Relaxed surfaces of NaTiO2 (R-3m)

Miller indices refer to the conventional cell with roughly a = 3.0 Å, c = 15.9 Å. A slab's termination, or an adsorbate's site, needn't be the most stable one. Unless it was free, the lattice is the bulk crystal's, which may come from another functional.

A (0001) slab (6 Na, 12 O and 6 Ti atoms), relaxed in LDA:
24
Lattice="2.9181 0 0 0 5.0544 0 0 0 30.9853" pbc="T T F"
Na 0 0.027 7.484
O 0 1.653 9.048
O 1.459 4.246 8.988
Ti 1.459 0.859 10.129
Ti 0 3.354 10.063
O 1.459 2.536 11.245
O 0 5.045 11.241
Na 0 1.689 12.801
Na 1.459 4.209 12.797
O 1.459 0.843 14.35
O 0 3.37 14.352
Ti 0 0 15.493
Ti 1.459 2.527 15.493
O 0 1.684 16.633
O 1.459 4.211 16.635
Na 1.459 0.846 18.189
Na 0 3.365 18.184
O 0 0.009 19.744
O 1.459 2.518 19.741
Ti 0 1.7 20.922
Ti 1.459 4.196 20.856
O 0 3.402 21.937
O 1.459 0.808 21.997
Na 0 5.028 23.501

A (0001) slab (3 Na, 6 O and 3 Ti atoms), relaxed in LDA with the first 4 atoms held:
12
Lattice="2.9181 0 0 -1.4591 2.5272 0 0 0 29.4328" pbc="T T F"
Na 0 1.685 12.798
O 1.459 0.842 14.351
Ti 0 0 15.493
O 0 1.685 16.634
Na 0 0 7.389
O 0 1.685 8.956
Ti 1.459 0.842 10.105
O 0 0 11.247
Na 1.459 0.842 18.182
O 0 0 19.745
Ti 0 1.685 20.906
O 1.459 0.842 21.839

A (10-14) slab (7 Na, 14 O and 7 Ti atoms), relaxed in LDA:
28
Lattice="2.9181 0 0 0 6.3552 0 0 0 27.8941" pbc="T T F"
Na 1.459 2.343 7.345
O 0 4.23 7.402
O 0 0.501 7.552
Ti 1.459 5.509 7.74
O 1.459 5.44 9.61
Ti 0 0.574 9.705
O 1.459 1.972 9.686
Na 0 3.663 9.676
O 0 0.388 11.747
Ti 1.459 1.77 11.698
Na 1.459 4.993 11.827
O 0 3.215 11.956
O 1.459 1.8 13.816
Na 0 0 13.947
Ti 0 3.178 13.947
O 1.459 4.556 14.078
O 0 3.14 15.938
Na 1.459 1.362 16.067
O 0 5.968 16.147
Ti 1.459 4.585 16.196
Na 0 2.693 18.218
O 1.459 4.384 18.208
Ti 0 5.781 18.189
O 1.459 0.915 18.284
Ti 1.459 0.847 20.154
O 0 5.854 20.342
O 0 2.125 20.492
Na 1.459 4.012 20.549

A (10-17) slab (14 Na, 28 O and 14 Ti atoms), relaxed in LDA:
56
Lattice="5.8363 0 0 -1.4591 7.9879 0 0 0 26.7533" pbc="T T F"
Na 4.378 7.583 7.25
O -0.028 6.116 7.985
O 2.947 6.115 7.987
Ti 4.379 4.868 8.536
Ti 1.458 4.984 8.501
O 0.004 3.596 8.557
O 2.913 3.604 8.564
Na 1.482 1.887 8.984
Na 4.351 1.867 8.994
O 0 0.234 9.513
O 2.916 0.233 9.615
Ti 0.007 6.885 9.978
Ti 2.91 6.883 9.976
O 1.458 5.41 10.323
O 4.378 5.405 10.312
Na 0.01 3.687 10.879
Na 2.908 3.691 10.88
O 1.457 2.048 11.433
O 4.379 2.052 11.428
Ti 0 0.585 11.533
Ti 2.918 0.605 11.588
O 0.003 7.264 11.977
O 2.915 7.264 11.974
Na 1.456 5.589 12.556
Na 4.38 5.588 12.554
O 2.918 3.896 13.136
O 0 3.902 13.154
Ti 1.453 2.536 13.381
Ti 4.383 2.535 13.373
O 0 1.17 13.599
O 2.918 1.175 13.617
Na -0.003 7.471 14.199
Na 2.921 7.47 14.197
O 1.462 5.795 14.779
O 4.374 5.795 14.777
Ti 0 4.487 15.221
Ti 2.919 4.466 15.165
O 1.457 3.019 15.325
O 4.379 3.023 15.32
Na -0.01 1.385 15.874
Na 2.929 1.381 15.873
O 2.919 7.649 16.431
O 0 7.654 16.442
Ti 1.468 6.176 16.777
Ti 4.37 6.174 16.775
O 2.92 4.838 17.139
O 0 4.837 17.24
Na 1.486 3.204 17.759
Na 4.355 3.184 17.769
Ti 1.457 0.204 18.217
O -0.004 1.475 18.197
O 2.923 1.468 18.19
Ti 4.378 0.087 18.252
O 1.431 6.944 18.767
O 4.405 6.944 18.768
Na -0.001 5.476 19.504

A (1 0 -1 10) slab (8 Na, 16 O and 8 Ti atoms), relaxed in LDA:
32
Lattice="2.9181 0 0 0 9.9999 0 0 0 25.3681" pbc="T T F"
Na 0 4.157 6.854
O 0 1.904 7.513
Ti 1.459 0.781 8.159
O 0 9.475 8.401
O 1.459 4.122 8.671
Na 1.459 7.698 8.916
Ti 0 2.933 9.354
O 1.459 1.513 9.878
O 0 6.339 10.126
Ti 1.459 4.928 10.519
Na 0 9.89 10.688
O 0 3.694 11.197
O 1.459 8.421 11.564
Ti 0 7.072 11.917
Na 1.459 2.113 12.039
O 1.459 5.831 12.461
O 0 0.555 12.907
Na 0 4.274 13.329
Ti 1.459 9.314 13.451
O 0 7.966 13.804
O 1.459 2.693 14.171
Na 1.459 6.496 14.68
Ti 0 1.459 14.85
O 1.459 0.048 15.242
O 0 4.874 15.49
Ti 1.459 3.454 16.014
Na 0 8.689 16.452
O 0 2.264 16.697
O 1.459 6.911 16.967
Ti 0 5.606 17.209
O 1.459 4.483 17.855
Na 1.459 2.229 18.514
